Relaxed structures: amorphous As25Ge11Ga5Te59

A learned potential made each cell by melting and quenching, and DFT then relaxed it at 0 K.

A cell of the glass, with its volume free (25 As, 5 Ga, 11 Ge and 59 Te atoms), relaxed in r2SCAN+rVV10:
100
Lattice="14.8938 0 0 0 14.8938 0 0 0 14.8938" pbc="T T T"
As 1.847 9.632 0.146
Te 7.029 5.998 0.329
Te 0.155 6.006 0.594
As 9.569 8.414 0.57
Te 9.362 14.576 0.733
Te 12.424 11.816 1.111
Te 0.56 14.091 1.182
Ga 0.589 1.863 1.27
Te 8.154 12.005 1.674
Te 4.813 3.987 1.81
As 13.078 4.838 1.914
Ge 10.381 10.429 1.862
Te 3.811 7.938 2.099
As 1.031 10.823 2.25
Te 3.129 1.586 2.385
Te 9.447 3.417 2.378
Ga 1.507 6.783 2.652
Te 7.046 9.385 2.958
Te 6.75 0.434 3.348
Te 14.187 2.841 3.251
Te 10.457 7.092 3.338
Te 14.636 8.765 3.339
Ge 3.188 10.175 3.318
Te 4.418 12.494 3.267
Ge 8.664 13.545 3.84
As 7.323 3.056 3.854
As 12.808 6.108 4.07
As 10.956 9.599 4.15
Te 11.047 14.441 4.197
Te 1.57 5.148 4.67
Te 5.854 6.222 5.042
Ge 8.614 9.599 4.957
Te 0.982 0.712 5.371
Te 11.929 4.012 5.387
Te 0.043 12.155 5.382
Ge 3.363 6.706 5.749
As 5.357 12.433 5.738
Ga 0.49 9.616 5.767
Te 3.168 9.44 5.9
Te 8.2 12.068 6.041
Te 5.355 0.125 6.122
Te 8.593 3.452 6.13
Te 11.4 12.467 6.123
As 8.827 7.79 6.676
As 12.265 7.378 7.111
As 6.468 7.362 7.307
Te 1.813 2.322 7.42
As 1.016 13.587 7.372
As 6.323 3.467 7.461
Te 14.744 8.091 7.782
Te 12.636 4.917 7.953
As 13.668 14.656 8.054
Te 3.177 5.77 8.19
Te 8.71 14.748 8.197
As 9.479 9.533 8.336
Te 13.09 10.401 8.698
Te 6.123 10.799 8.722
Te 1.717 11.164 8.936
Te 4.542 14.349 8.935
As 6.658 5.444 8.957
Ge 7.404 1.922 9.067
Te 14.579 1.961 9.228
As 9.158 5.549 9.204
As 11.457 8.367 9.265
Ga 6.961 13.173 9.448
Te 11.032 12.319 9.559
Te 9.614 3.075 9.845
Te 3.704 7.857 10.035
As 7.714 9.207 10.034
As 13.215 13.677 10.321
As 5.689 1.067 10.674
Te 4.129 3.15 10.673
Te 13.283 5.429 11.201
Te 11.944 0.828 11.38
Ge 1.954 11.682 11.415
Te 1.823 14.253 11.436
As 2.034 6.421 11.454
Te 8.975 6.753 11.602
Te 14.731 7.881 11.856
Te 11.184 10.602 11.867
Ge 8.575 10.723 11.859
Te 7.638 13.136 11.967
Te 4.241 10.568 12.068
Ge 11.274 6.137 12.715
As 5.905 6.29 12.819
Ge 5.419 3.843 12.853
Te 0.181 10.812 13.197
Te 7.33 2.133 13.361
Te 0.437 2.514 13.652
Te 3.363 6.523 13.772
Te 12.931 0.059 13.864
Ga 1.628 0.155 13.874
Te 11.013 3.877 13.948
Te 7.626 9.599 13.989
Te 11.898 8.258 14.198
As 11.005 13.118 14.181
As 3.556 3.549 14.433
Te 3.871 11.286 14.696
Te 4.106 0.786 14.776
Ge 8.553 3.885 14.851

A cell of the glass, with its volume free (25 As, 5 Ga, 11 Ge and 59 Te atoms), relaxed in r2SCAN+rVV10:
100
Lattice="14.9125 0 0 0 14.9125 0 0 0 14.9125" pbc="T T T"
Te 2.302 1.416 0.125
As 8.251 8.547 0.09
Te 13.563 4.042 0.244
Te 2.679 5.572 0.352
Te 2.689 9.505 0.447
Ge 5.74 3.074 0.674
Te 6.728 0.632 0.93
As 0.148 9.921 0.966
Te 8.018 4.499 1.157
Ge 13.801 6.515 1.256
Te 9.684 12.496 1.47
Te 10.938 1.659 1.76
Te 12.422 12.337 1.798
Te 14.529 0.607 2.279
As 6.473 6.447 2.322
Te 4.13 4.107 2.52
Te 8.165 8.4 2.723
Te 11.73 7.075 2.752
As 8.728 1.233 3.105
Te 0.686 6.534 3.105
Te 6.59 13.082 3.234
Te 1.521 13.683 3.288
As 0.336 2.965 3.436
As 9.081 13.725 3.689
Te 3.13 8.97 4.023
Ge 11.748 1.796 4.251
As 13.083 3.877 4.282
Te 3.262 0.837 4.376
Te 5.921 2.853 4.611
As 13.531 7.296 4.717
Te 13.699 9.946 4.795
Te 3.603 11.595 4.773
Te 9.472 4.512 4.853
Te 12.936 14.475 4.98
Te 9.51 10.443 5.234
Te 6.769 10.994 5.205
As 9.552 1.958 5.383
Te 1.197 2.114 5.747
Te 3.076 5.601 6.036
Te 6.813 7.108 6.009
Ga 4.305 7.906 6.109
Ge 5.527 4.821 6.267
As 0.636 9.182 6.417
Te 4.906 14.314 6.449
Te 13.139 3.467 6.942
Ge 2.138 11.068 6.909
Ga 10.777 4.927 7.069
As 9.334 13.646 7.138
Te 11.129 7.465 7.266
Te 11.837 14.344 7.523
As 9.878 11.287 7.692
Te 0.977 13.186 7.893
Te 0.084 5.449 7.962
Te 3.72 9.451 8.336
Ge 3.187 14.457 8.425
As 6.378 13.098 8.623
Ge 5.92 4.356 8.67
Te 7.497 10.58 8.705
Te 9.748 3.425 8.946
Ga 13.147 7.133 8.856
Te 14.557 9.433 8.923
As 2.835 1.949 8.96
Ge 1.771 7.55 9.122
As 8.056 5.312 9.445
Te 8.463 14.439 9.49
Te 4.542 6.3 9.736
As 14.624 0.918 9.808
Te 5.319 2.067 9.773
Te 12.857 2.878 10.263
Te 4.447 13.151 10.357
As 11.293 0.781 10.639
Te 11.227 11.126 10.878
As 1.778 1.369 11.143
Ge 8.684 10.756 11.161
As 13.298 14.238 11.168
Te 12.53 6.542 11.298
Te 1.221 3.898 11.684
Te 8.519 8.253 11.701
Te 1.691 7.372 11.832
Ga 11.141 8.632 11.823
Te 7.65 4.799 11.997
Te 5.081 9.856 11.983
Te 0.667 11.307 12
Ge 3.654 5.384 12.137
Te 7.931 2.082 12.186
Ga 2.593 9.71 12.766
Te 7.835 12.535 12.868
Te 10.494 1.318 13.082
As 5.541 0.186 13.482
Te 13.605 0.168 13.63
As 4.294 2.372 13.616
As 5.793 11.307 14.063
As 12.878 12.546 14.175
As 14.104 8.195 14.305
Te 3.887 13.201 14.267
Ge 1.135 3.689 14.404
Te 11.586 8.996 14.459
As 0.346 11.979 14.519
Te 9.976 6.458 14.781
Te 5.893 7.432 14.806

A cell of the glass, with its volume free (25 As, 5 Ga, 11 Ge and 59 Te atoms), relaxed in r2SCAN+rVV10:
100
Lattice="14.8645 0 0 0 14.8645 0 0 0 14.8645" pbc="T T T"
Te 14.116 10.883 0.026
Te 13.082 5.689 0.228
Te 7.437 10.877 0.375
Te 13.439 2.016 0.481
Te 3.807 11.089 0.488
Te 4.465 5.315 0.617
As 1.137 1.381 0.895
Te 10.044 3.443 0.856
Te 10.544 8.36 0.851
As 0.576 4.974 1.104
Ge 2.152 12.841 1.463
Te 12.266 14.605 1.582
As 3.391 7.49 1.786
Te 7.981 14.428 2.214
As 1.033 7.003 2.431
Te 0.276 11.315 2.546
As 5.298 1.309 2.758
Te 8.092 2.885 2.897
As 7.899 11.715 3.129
Te 10.506 11.996 3.152
Te 3.556 3.367 3.3
Ge 10.578 9.362 3.267
Te 6.955 5.303 3.54
Te 3.404 14.152 3.459
Te 11.13 5.756 3.749
Te 8.039 8.981 3.668
As 4.646 7.481 3.879
Te 4.477 10.09 4.027
Ga 2.11 1.49 4.396
Te 0.997 5.434 4.56
Te 14.387 1.77 4.671
Te 12.369 8.105 4.674
Ge 8.174 14.707 4.776
Te 10.524 0.812 5.243
Te 6.185 1.524 5.245
Ga 8.928 6 5.174
Te 14.115 13.344 5.157
Ge 2.979 6.746 5.606
Te 7.566 12.527 6.111
Te 13.288 10.806 6.167
Te 8.38 8.16 6.58
As 10.083 11.726 6.634
Te 1.869 8.772 6.711
As 4.282 9.84 6.7
Te 3.529 12.292 6.946
Te 2.802 1.271 7.046
Te 4.742 5.379 6.987
Ga 0.292 2.19 7.147
Ge 10.978 13.972 7.159
Te 11.816 3.987 7.294
Te 9.062 4.255 7.33
As 13.318 13.266 7.671
Ge 3.082 3.765 8.147
Te 0.605 4.626 8.095
Te 12.801 8.308 8.266
Ge 8.869 6.664 8.734
Te 13.925 0.777 8.998
Te 9.878 0.324 9.229
Ge 11.7 2.185 9.239
Te 10.097 11.362 9.248
Te 7.381 10.317 9.389
Te 6.392 2.569 9.498
Ga 3.613 11.799 9.523
Te 11.163 6.784 10.025
Te 4.504 9.385 9.997
As 6.739 6.283 10.084
Te 14.207 9.525 10.306
As 3.95 3.086 10.379
Te 5.259 13.682 10.396
As 1.256 7.702 10.507
Te 1.288 12.576 10.572
As 2.779 14.739 10.844
As 7.95 4.252 10.855
Te 3.915 5.443 11.334
Te 11.748 3.232 11.616
Te 0.816 2.039 11.728
Te 14.745 5.859 11.828
As 7.652 9.98 11.978
Ge 7.443 7.475 12.133
Te 10.246 10.001 12.237
Te 8.308 13.625 12.218
Te 12.619 13.764 12.418
Te 2.315 8.966 12.558
Ga 13.288 1.39 12.678
Te 9.723 6.316 12.87
As 4.666 12.267 12.98
Te 6.884 3.63 13.188
Ge 3.16 14.237 13.214
As 13.458 7.602 13.287
Te 9.174 1.012 13.711
Ge 2.131 2.691 13.894
As 2.147 5.215 13.887
Te 4.461 1.466 14.104
Te 5.823 7.549 14.235
As 6.63 13.242 14.184
As 10.834 13.883 14.324
As 0.507 8.612 14.489
As 1.045 14.092 14.508
As 8.291 5.199 14.794
As 10.086 10.777 14.78

A cell of the glass, with its volume free (25 As, 5 Ga, 11 Ge and 59 Te atoms), relaxed in r2SCAN+rVV10:
100
Lattice="14.809 0 0 0 14.809 0 0 0 14.809" pbc="T T T"
Te 11.248 11.718 0.014
As 2.213 8.066 0.367
Te 13.845 2.971 0.52
Te 7.016 9.521 0.511
Te 12.069 14.244 0.662
Te 9.915 3.055 0.943
Te 11.235 7.335 1.025
Te 8.085 13.702 1.109
Ge 6.175 11.929 1.23
Ga 9.269 5.602 1.387
Ge 2.3 4.727 1.618
Te 2.84 10.188 1.655
Te 4.522 6.012 2.13
As 6.339 4.091 2.41
Te 0.55 6.449 2.561
Te 13.277 4.527 2.71
Te 3.907 1.145 2.84
Te 1.528 2.568 2.918
Te 0.69 14.001 3.039
Te 13.773 10.29 3.238
Te 8.804 1.754 3.36
Te 7.89 5.793 3.629
Te 9.398 10.105 3.688
Te 5.648 11.431 3.772
Te 11.228 13.886 3.966
Ge 13.62 12.678 4.142
As 12.509 1.443 4.276
Ge 5.216 2.943 4.289
Ga 11.746 9.487 4.62
Te 3.563 8.368 4.735
As 10.589 2.973 4.836
Te 6.659 13.8 4.76
Te 12.112 6.881 5.111
Te 2.173 13.322 5.618
Te 3.417 4.043 5.895
Ge 9.153 11.142 6.05
Te 6.895 2.146 6.105
As 8.953 13.639 6.128
Ga 4.332 6.497 6.323
As 13.65 1.421 6.604
Te 9.793 6.597 6.584
Te 14.556 6.724 6.7
Te 14.427 12.625 6.745
As 2.195 9.304 6.832
As 10.38 1.919 7.099
Te 11.522 10.455 7.121
As 12.272 14.316 7.339
Te 7.24 9.983 7.405
As 12.372 3.248 7.686
Te 4.11 12.622 7.653
Te 6.499 6.257 7.781
Ge 5.269 3.361 7.914
Te 1.551 1.236 8.112
Te 2.493 7.053 8.225
As 3.916 10.152 8.349
Ge 9.886 8.603 8.446
Te 8.64 3.302 8.556
Te 7.869 13.941 8.729
Te 4.26 1.048 9.162
Ga 14.08 7.653 9.151
Te 0.914 3.671 9.266
Te 14.537 10.25 9.46
Ga 7.723 11.37 9.59
As 12.366 14.512 9.78
Ge 12.203 2.178 9.899
Te 11.654 6.948 9.98
Ge 5.155 7.318 9.997
As 2.207 9.902 10.276
Ge 10.044 13.776 10.321
Te 10.139 11.193 10.652
As 0.49 13.69 10.742
Te 5.01 4.775 10.778
Te 9.986 2.937 11.048
Te 0.706 6.62 11.129
Te 7.734 8.139 11.093
Te 2.716 12.371 11.122
Te 6.168 1.039 11.424
Te 14.092 3.059 11.46
Te 6 11.646 11.544
As 12.278 8.544 12.039
Te 2.029 0.605 12.15
As 13.956 12.571 12.503
As 9.236 6.498 12.564
Te 3.797 8.256 12.705
Te 9.373 14.753 12.666
Ge 6.142 9.392 12.872
As 13.826 6.949 13.148
As 13.363 0.05 13.245
As 4.564 4.809 13.369
Te 4.971 2.113 13.589
Te 11.792 3.888 13.565
As 10.312 8.461 13.636
Te 1.971 4.411 13.832
As 8.891 12.372 13.762
As 2.694 11.474 13.991
Te 0.059 9.155 14.183
As 0.776 0.221 14.392
Te 7.413 6.136 14.369
As 0.538 12.557 14.564
Te 4.366 13.348 14.752

A cell of the glass, with its volume free (25 As, 5 Ga, 11 Ge and 59 Te atoms), relaxed in r2SCAN+rVV10:
100
Lattice="14.8239 0 0 0 14.8239 0 0 0 14.8239" pbc="T T T"
Te 5.542 8.604 0.134
Te 9.855 8.358 0.211
As 3.984 2.282 0.413
Te 14.637 3.069 0.407
Te 7.143 2.332 0.589
Te 13.825 7.711 0.724
Te 12.706 0.064 0.816
Ge 9.543 1.52 0.833
As 2.781 5.646 0.781
Te 6.293 11.839 1.128
As 1.613 14.551 1.345
Te 10.143 13.802 1.441
As 4.076 0.107 1.614
Te 1.306 11.939 1.594
Te 11.694 4.896 1.729
Te 12.262 11.155 1.695
As 11.736 8.63 2.089
As 3.466 3.743 2.318
Te 2.894 7.712 2.429
Ge 10.471 2.859 2.721
Ge 1.142 3.024 2.656
Ge 0.389 7.222 2.911
Te 7.301 5.543 3.245
Te 8.175 9.105 3.168
Ge 13.471 0.148 3.313
Te 6.882 1.194 3.257
Te 4.701 11.995 3.485
As 1.064 0.682 3.58
Ge 8.318 3.287 4.006
Ge 0.586 11.748 4.082
As 8.842 11.46 4.157
Te 0.054 4.859 4.298
Te 11.738 1.61 4.617
Te 14.453 9.215 4.66
Te 13.084 12.802 4.703
Ga 8.8 7.106 4.782
Te 4.693 5.727 5.114
Ga 6.68 12.136 5.223
Te 11.223 6.289 5.316
Te 3.579 1.563 5.573
Te 2.346 12.528 5.779
Te 6.852 14.628 6.104
Te 10.244 10.742 6.236
Te 2.107 5.889 6.363
Ga 5.103 3.502 6.513
Te 7.763 3.087 6.63
Te 3.303 9.79 6.683
Te 1.251 2.522 6.833
As 0.842 8.963 7.045
Te 7.517 7.525 7.088
As 14.31 0.56 7.196
As 9.285 14.201 7.163
Te 6.239 11.179 7.688
As 14.628 11.174 7.728
Te 12.707 2.616 7.787
Ge 11.072 6.832 7.846
Ge 8.716 11.978 8.079
Te 3.847 7.231 8.218
Ga 7.744 5.167 8.299
As 9.476 8.596 8.532
Te 11.823 13.141 8.694
Te 13.382 7.295 8.928
Te 4.492 3.454 9.067
Te 12.698 10.054 9.194
Te 8.936 0.772 9.403
Te 10.119 4.879 9.444
As 14.582 14.802 9.648
Te 1.531 11.706 9.672
Te 5.273 13.89 9.695
As 1.808 1.314 10.171
As 12.802 1.617 10.205
As 6.17 5.127 10.211
Te 1.969 7.628 10.274
As 0.83 3.588 10.462
As 11.011 14.642 10.646
Te 9.133 7.213 10.802
Te 5.431 8.992 10.778
Te 8.677 11.559 10.81
As 0.26 10.388 11.525
Te 5.41 1.193 11.581
As 6.156 12.386 11.623
Te 7.715 3.521 11.764
As 13.847 2.941 12.057
Te 12.776 5.294 12.244
Te 2.536 4.414 12.265
As 3.5 8.331 12.404
Te 1.573 0.252 12.576
Te 13.823 12.463 12.61
Te 11.613 8.864 12.896
Te 7.302 9.245 12.869
Te 2.411 10.639 13.083
As 6.581 14.332 13.255
Te 10.653 1.962 13.372
Te 8.607 5.581 13.572
Te 9.76 12.759 13.561
Ge 1.966 2.452 13.88
Ge 11.946 11.233 13.89
Ga 10.986 4.482 14.013
As 4.623 13.365 14.522
Te 5.265 5.758 14.663

A cell of the glass, with its volume free (25 As, 5 Ga, 11 Ge and 59 Te atoms), relaxed in r2SCAN+rVV10:
100
Lattice="14.9004 0 0 0 14.9004 0 0 0 14.9004" pbc="T T T"
Te 0.463 3.942 0.103
As 8.817 5.067 0.236
Te 8.936 2.398 0.376
Te 0.898 14.745 0.382
Te 5.167 0.721 0.46
As 8.552 10.773 0.641
Te 2.632 10.752 0.755
As 2.852 3.716 1.193
As 11.857 14.836 1.381
Te 14.659 8.062 1.516
Te 8.276 13.557 1.462
Te 5.011 9.877 1.822
Te 3.786 6.153 1.896
Te 11.441 10.97 2.231
Te 3.538 14.052 2.217
Te 12.214 4.049 2.284
Ge 14.064 14.149 2.33
Ge 8.234 5.067 2.641
As 10.507 13.379 2.855
Ga 1.566 7.116 3.086
As 11.203 7.11 3.099
Ge 11.976 1.609 3.199
Te 6.559 3.12 3.323
Te 7.122 7.322 3.39
Te 14.318 11.821 3.516
As 2.443 3.084 3.578
As 10.381 4.933 3.939
Ge 4.424 4.496 3.971
Te 14.304 1.061 4.248
Ge 9.379 8.314 4.188
As 9.629 10.759 4.17
As 4.445 0.535 4.276
Te 2.079 12.177 4.447
Te 9.661 1.316 4.536
Te 0.77 4.938 4.471
As 6.194 13.705 4.604
Te 13.079 7.551 4.874
Te 2.524 8.644 4.938
Te 6.796 10.273 5.875
As 4.865 12.086 5.931
Te 2.477 14.545 5.881
As 11.221 10.285 6.09
Ga 2.359 6.376 6.194
Te 7.731 14.744 6.417
Te 4.652 5.136 6.457
As 10.829 2.672 6.67
Te 12.61 13.781 6.748
As 11.704 6.38 6.847
Te 9.468 8.443 6.829
Te 8.898 4.283 7.451
Te 13.372 4.378 7.505
Te 2.154 2.53 7.713
As 0.186 13.406 7.686
Te 10.777 12.088 7.964
Te 0.182 10.837 8.169
As 5.776 12.784 8.179
Te 5.966 1.49 8.508
Ge 6.328 10.419 8.463
Te 1.374 6.852 8.611
Te 10.389 0.958 8.687
Te 12.329 7.986 8.871
Te 4.294 8.821 8.932
As 14.81 1.757 8.974
Ge 8.316 2.466 9.277
Ga 2.277 4.509 9.45
Ge 2.543 10.709 9.41
Te 3.667 13.017 9.66
As 13.787 5.743 9.792
As 0.758 14.487 9.9
Te 8.358 10.441 10.146
Te 8.007 7.189 10.3
Te 8.205 13.336 10.271
Te 11.335 4.74 10.621
Te 4.575 4.889 10.595
Ge 4.817 2.333 10.839
Te 0.388 3.398 11.012
Ge 10.617 7.372 11.046
As 13.887 13.585 11.391
As 8.364 3.508 11.575
Te 1.27 10.015 11.691
Te 2.729 1.296 12.1
Te 6.602 1.885 12.655
Te 13.551 7.124 12.673
Te 5.688 9.856 12.652
Te 10.297 2.118 12.863
Ga 7.414 7.619 12.891
As 0.582 12.379 12.931
Te 8.267 13.659 13.059
Te 13.893 0.584 13.248
As 9.398 11.151 13.247
Te 4.326 14.136 13.185
Te 12.108 4.701 13.308
Te 2.879 6.801 13.44
Ge 3.163 9.353 13.503
Te 11.388 12.802 13.609
Te 6.438 5.522 14.127
Te 9.541 8.345 14.231
Te 13.603 11.078 14.208
Ga 0.453 6.519 14.467
As 6.187 11.322 14.876
